Relaxed structures: Cu3Sn with Pd on 6 of 30 Cu sites and Bi on 4 of 10 Sn sites

The cell and atoms relaxed within their starting symmetry. The learned potential PET-MAD chose the sites of any additives.

The crystal (Bi4Cu24Pd6Sn6), relaxed in r2SCAN:
{"group": "Pm", "cell": {"a": 5.539, "b": 4.344, "c": 25.466, "beta": 96.16}, "sites": [["Bi", "1a", 0.5291, 0, 0.0621], ["Bi", "1a", 0.6332, 0, 0.2785], ["Bi", "1b", 0.0577, 0.5, 0.1218], ["Bi", "1b", 0.1652, 0.5, 0.3339], ["Cu", "1a", 0.0176, 0, 0.0352], ["Cu", "1a", 0.0345, 0, 0.5729], ["Cu", "1a", 0.1058, 0, 0.2465], ["Cu", "1a", 0.2159, 0, 0.9529], ["Cu", "1a", 0.2339, 0, 0.4742], ["Cu", "1a", 0.3401, 0, 0.6648], ["Cu", "1a", 0.3436, 0, 0.1673], ["Cu", "1a", 0.423, 0, 0.8574], ["Cu", "1a", 0.6381, 0, 0.7643], ["Cu", "1a", 0.7364, 0, 0.9532], ["Cu", "1a", 0.8058, 0, 0.1689], ["Cu", "1a", 0.9491, 0, 0.3883], ["Cu", "1b", 0.1699, 0.5, 0.828], ["Cu", "1b", 0.2365, 0.5, 0.0132], ["Cu", "1b", 0.4609, 0.5, 0.4479], ["Cu", "1b", 0.567, 0.5, 0.6373], ["Cu", "1b", 0.5749, 0.5, 0.1452], ["Cu", "1b", 0.6991, 0.5, 0.3688], ["Cu", "1b", 0.7763, 0.5, 0.013], ["Cu", "1b", 0.7808, 0.5, 0.5454], ["Cu", "1b", 0.8648, 0.5, 0.7368], ["Cu", "1b", 0.8658, 0.5, 0.2268], ["Cu", "1b", 0.9648, 0.5, 0.9273], ["Cu", "1b", 0.9917, 0.5, 0.4485], ["Pd", "1a", 0.1364, 0, 0.7634], ["Pd", "1a", 0.4414, 0, 0.3843], ["Pd", "1a", 0.5397, 0, 0.5736], ["Pd", "1b", 0.0687, 0.5, 0.6375], ["Pd", "1b", 0.3571, 0.5, 0.2294], ["Pd", "1b", 0.665, 0.5, 0.8283], ["Sn", "1a", 0.7373, 0, 0.4778], ["Sn", "1a", 0.8326, 0, 0.6692], ["Sn", "1a", 0.9334, 0, 0.8585], ["Sn", "1b", 0.2717, 0.5, 0.5423], ["Sn", "1b", 0.3727, 0.5, 0.732], ["Sn", "1b", 0.4623, 0.5, 0.9234]]}
